Relaxed surfaces of Ti7N9Nb2 (R-3m)

Miller indices refer to the conventional cell with roughly a = 3.0 Å, c = 67.9 Å. A slab's termination, or an adsorbate's site, needn't be the most stable one. Unless it was free, the lattice is the bulk crystal's, which may come from another functional.

A (01-18) slab (45 N, 10 Nb and 35 Ti atoms), relaxed in r2SCAN:
90
Lattice="2.9912 0 0 0 23.6705 0 0 0 31.7949" pbc="T T F"
N 0 13.935 7.714
Ti 1.496 14.73 8.639
Nb 0 12.217 8.836
N 1.496 10.649 9.115
Ti 0 9.277 9.721
N 0 15.865 9.789
N 1.496 7.86 10.01
N 1.496 13.253 9.994
Ti 0 6.488 10.648
N 1.496 5.014 10.928
Ti 1.496 16.69 11.001
Ti 0 14.221 11.137
Nb 1.496 11.478 11.243
Ti 0 3.671 11.532
N 0 9.931 11.609
N 1.496 2.206 11.815
N 0 17.785 12.014
Ti 1.496 8.47 12.101
N 1.496 15.151 12.261
Ti 0 0.835 12.404
N 0 12.547 12.446
N 0 7.114 12.562
N 1.496 23.032 12.652
Ti 1.496 5.72 12.987
Ti 1.496 18.653 13.143
Nb 0 21.555 13.252
N 0 4.279 13.432
Ti 0 16.089 13.434
Ti 1.496 13.562 13.594
Nb 0 10.757 13.7
Ti 1.496 2.842 13.896
N 1.496 9.223 14.114
N 0 1.426 14.329
N 0 19.661 14.358
Ti 0 7.738 14.528
N 1.496 17.084 14.544
Ti 1.496 0.029 14.736
N 0 14.393 14.773
N 1.496 11.822 14.904
N 1.496 6.373 15.023
N 0 22.24 15.234
Ti 0 4.955 15.472
Nb 1.496 20.677 15.63
Ti 0 17.982 15.672
N 1.496 3.519 15.897
Ti 1.496 15.354 15.897
Ti 0 12.726 16.123
Nb 1.496 10.032 16.165
Ti 0 2.083 16.323
N 0 8.469 16.561
N 1.496 0.665 16.772
N 1.496 18.887 16.891
N 0 16.316 17.022
Ti 1.496 7.009 17.059
N 1.496 13.625 17.251
Ti 0 22.971 17.267
N 0 11.048 17.437
N 0 5.613 17.466
N 1.496 21.486 17.681
Ti 1.496 4.196 17.898
Nb 0 19.952 18.095
Ti 1.496 17.147 18.201
N 0 2.759 18.363
Ti 0 14.62 18.36
Nb 0 9.154 18.543
Ti 1.496 12.056 18.652
Ti 1.496 1.318 18.808
N 1.496 7.677 19.143
N 0 23.595 19.233
N 0 18.162 19.349
Ti 0 6.203 19.391
N 1.496 15.558 19.534
Ti 1.496 22.239 19.694
N 0 12.924 19.78
N 1.496 4.832 19.98
N 0 20.778 20.186
Ti 0 3.367 20.263
Nb 1.496 19.231 20.552
Ti 0 16.488 20.658
Ti 1.496 14.018 20.794
N 1.496 2.024 20.867
Ti 0 0.551 21.146
N 1.496 17.456 21.801
N 1.496 22.849 21.785
N 0 14.844 22.006
Ti 0 21.432 22.074
N 1.496 20.06 22.68
Nb 0 18.492 22.958
Ti 1.496 15.978 23.155
N 0 16.774 24.081

A (0 1 -1 11) slab (45 N, 10 Nb and 35 Ti atoms), relaxed in r2SCAN with the first 45 atoms held:
90
Lattice="2.9912 0 0 1.4956 24.5519 0 0 0 29.5721" pbc="T T F"
N 2.991 2.683 11.755
Ti 1.496 1.229 12.082
N 2.991 8.129 12.168
N 1.496 10.714 12.316
N 1.496 24.3 12.397
N 2.991 13.335 12.479
N 1.496 15.92 12.627
Ti 2.991 22.82 12.713
N 1.496 21.366 13.039
Nb 2.991 6.203 13.232
Ti 2.991 19.953 13.383
N 1.496 4.615 13.502
Ti 1.496 8.97 13.457
Ti 2.991 11.523 13.592
Ti 1.496 14.077 13.727
N 1.496 18.432 13.681
Ti 2.991 3.094 13.801
Nb 2.991 16.844 13.951
N 1.496 1.68 14.144
Ti 2.991 0.226 14.471
N 1.496 7.127 14.556
N 2.991 9.712 14.704
N 2.991 23.298 14.786
N 1.496 12.333 14.868
N 2.991 14.918 15.016
Ti 1.496 21.818 15.101
N 2.991 20.364 15.428
Nb 1.496 5.201 15.621
Ti 2.991 7.968 15.846
Ti 1.496 18.951 15.771
N 2.991 3.613 15.891
Ti 1.496 10.521 15.98
Ti 2.991 13.075 16.115
N 2.991 17.43 16.07
Ti 1.496 2.092 16.189
Nb 1.496 15.842 16.34
N 2.991 0.678 16.533
N 2.991 6.125 16.945
Ti 2.991 23.776 16.859
N 1.496 8.71 17.093
N 1.496 22.296 17.175
N 2.991 11.331 17.256
N 1.496 13.916 17.404
Ti 2.991 20.816 17.49
N 1.496 19.362 17.817
N 2.991 9.927 7.55
Ti 1.496 10.692 8.45
Nb 2.991 8.143 8.57
N 1.496 6.568 8.702
Ti 2.991 13.422 9.027
Ti 2.991 5.117 9.16
N 1.496 3.671 9.304
Ti 2.991 2.228 9.805
N 1.496 9.097 9.801
N 2.991 11.704 9.883
N 1.496 0.726 9.962
N 1.496 14.34 10.039
Ti 1.496 23.873 10.445
N 2.991 22.377 10.6
Nb 1.496 7.19 10.877
Ti 2.991 10.001 11.024
N 2.991 5.598 11.095
Ti 1.496 20.949 11.076
Ti 1.496 12.493 11.236
N 2.991 19.463 11.213
Ti 2.991 15.084 11.303
Ti 1.496 4.074 11.435
Nb 1.496 17.931 11.663
Nb 2.991 4.111 17.903
Ti 2.991 17.97 18.134
Ti 1.496 6.956 18.325
N 1.496 2.582 18.356
Ti 2.991 1.093 18.495
Ti 2.991 9.469 18.536
Ti 1.496 12.101 18.464
N 1.496 16.456 18.484
Nb 2.991 14.871 18.7
N 2.991 24.221 18.971
Ti 1.496 22.724 19.127
N 2.991 7.683 19.26
N 1.496 10.396 19.633
N 2.991 21.319 19.61
N 2.991 12.975 19.73
Ti 1.496 19.821 19.767
N 2.991 18.378 20.267
Ti 1.496 16.926 20.423
Ti 2.991 11.381 20.941
N 2.991 15.487 20.879
Nb 1.496 13.896 21.002
N 1.496 12.05 21.936

A (10-17) slab (45 N, 10 Nb and 35 Ti atoms), relaxed in r2SCAN with the first 61 atoms held:
90
Lattice="2.9912 0 0 -1.4956 23.4331 0 0 0 31.4982" pbc="T T F"
N 0 16.536 11.693
N 1.496 6.113 11.794
Ti 0 22.863 11.791
N 0 8.71 11.995
N 1.496 11.307 12.195
Ti 1.496 17.989 12.199
N 0 0.884 12.297
N 0 13.904 12.396
N 0 19.339 12.732
Nb 1.496 2.424 12.779
Ti 0 5.205 12.931
Ti 1.496 7.732 13.15
Ti 1.496 20.76 13.246
Ti 0 10.356 13.343
Ti 1.496 12.883 13.562
Nb 0 15.663 13.713
N 0 22.181 13.761
N 1.496 4.184 14.097
N 1.496 17.204 14.196
Ti 0 0.098 14.294
N 0 6.781 14.297
N 1.496 9.378 14.498
N 0 11.975 14.698
Ti 0 18.658 14.701
N 1.496 1.552 14.8
N 1.496 14.572 14.898
N 1.496 20.008 15.235
Nb 0 3.092 15.282
Ti 1.496 5.873 15.433
Ti 0 8.4 15.653
Ti 0 21.428 15.749
Ti 1.496 11.024 15.846
Ti 0 13.551 16.065
Nb 1.496 16.331 16.216
N 1.496 22.849 16.264
N 0 4.852 16.6
N 0 17.872 16.699
Ti 1.496 0.766 16.797
N 1.496 7.449 16.8
N 0 10.046 17.001
N 1.496 12.643 17.201
Ti 1.496 19.326 17.204
N 0 2.22 17.302
N 0 15.24 17.401
N 0 20.676 17.738
Nb 1.496 3.761 17.785
Ti 0 6.541 17.936
Ti 1.496 9.068 18.155
Ti 0 11.692 18.348
Ti 1.496 22.097 18.252
Ti 1.496 14.219 18.568
Nb 0 17 18.719
N 1.496 0.084 18.766
N 1.496 5.52 19.103
N 1.496 18.54 19.201
Ti 0 1.434 19.3
N 0 8.117 19.303
N 1.496 10.714 19.503
N 0 13.311 19.704
Ti 0 19.994 19.707
N 1.496 2.888 19.805
N 0 12.658 7.66
Ti 1.496 11.86 8.552
Nb 0 14.371 8.826
N 1.496 15.918 9.162
N 0 10.652 9.688
Ti 0 17.283 9.819
N 1.496 13.281 9.957
N 1.496 18.702 10.156
Ti 1.496 9.782 10.768
Ti 0 20.039 10.846
Ti 0 7.115 10.871
Ti 0 12.251 11.108
Nb 1.496 15.011 11.247
N 1.496 21.539 11.175
Nb 0 4.411 20.254
N 1.496 21.317 20.323
Ti 1.496 7.176 20.386
Ti 0 22.813 20.651
Ti 1.496 12.211 20.799
Ti 0 9.756 20.869
N 0 0.721 21.341
N 0 6.139 21.536
Ti 1.496 2.137 21.68
N 0 11.451 21.75
N 1.496 8.716 21.802
N 0 3.5 22.333
Nb 1.496 5.046 22.674
Ti 0 7.537 22.964
N 1.496 6.753 23.856
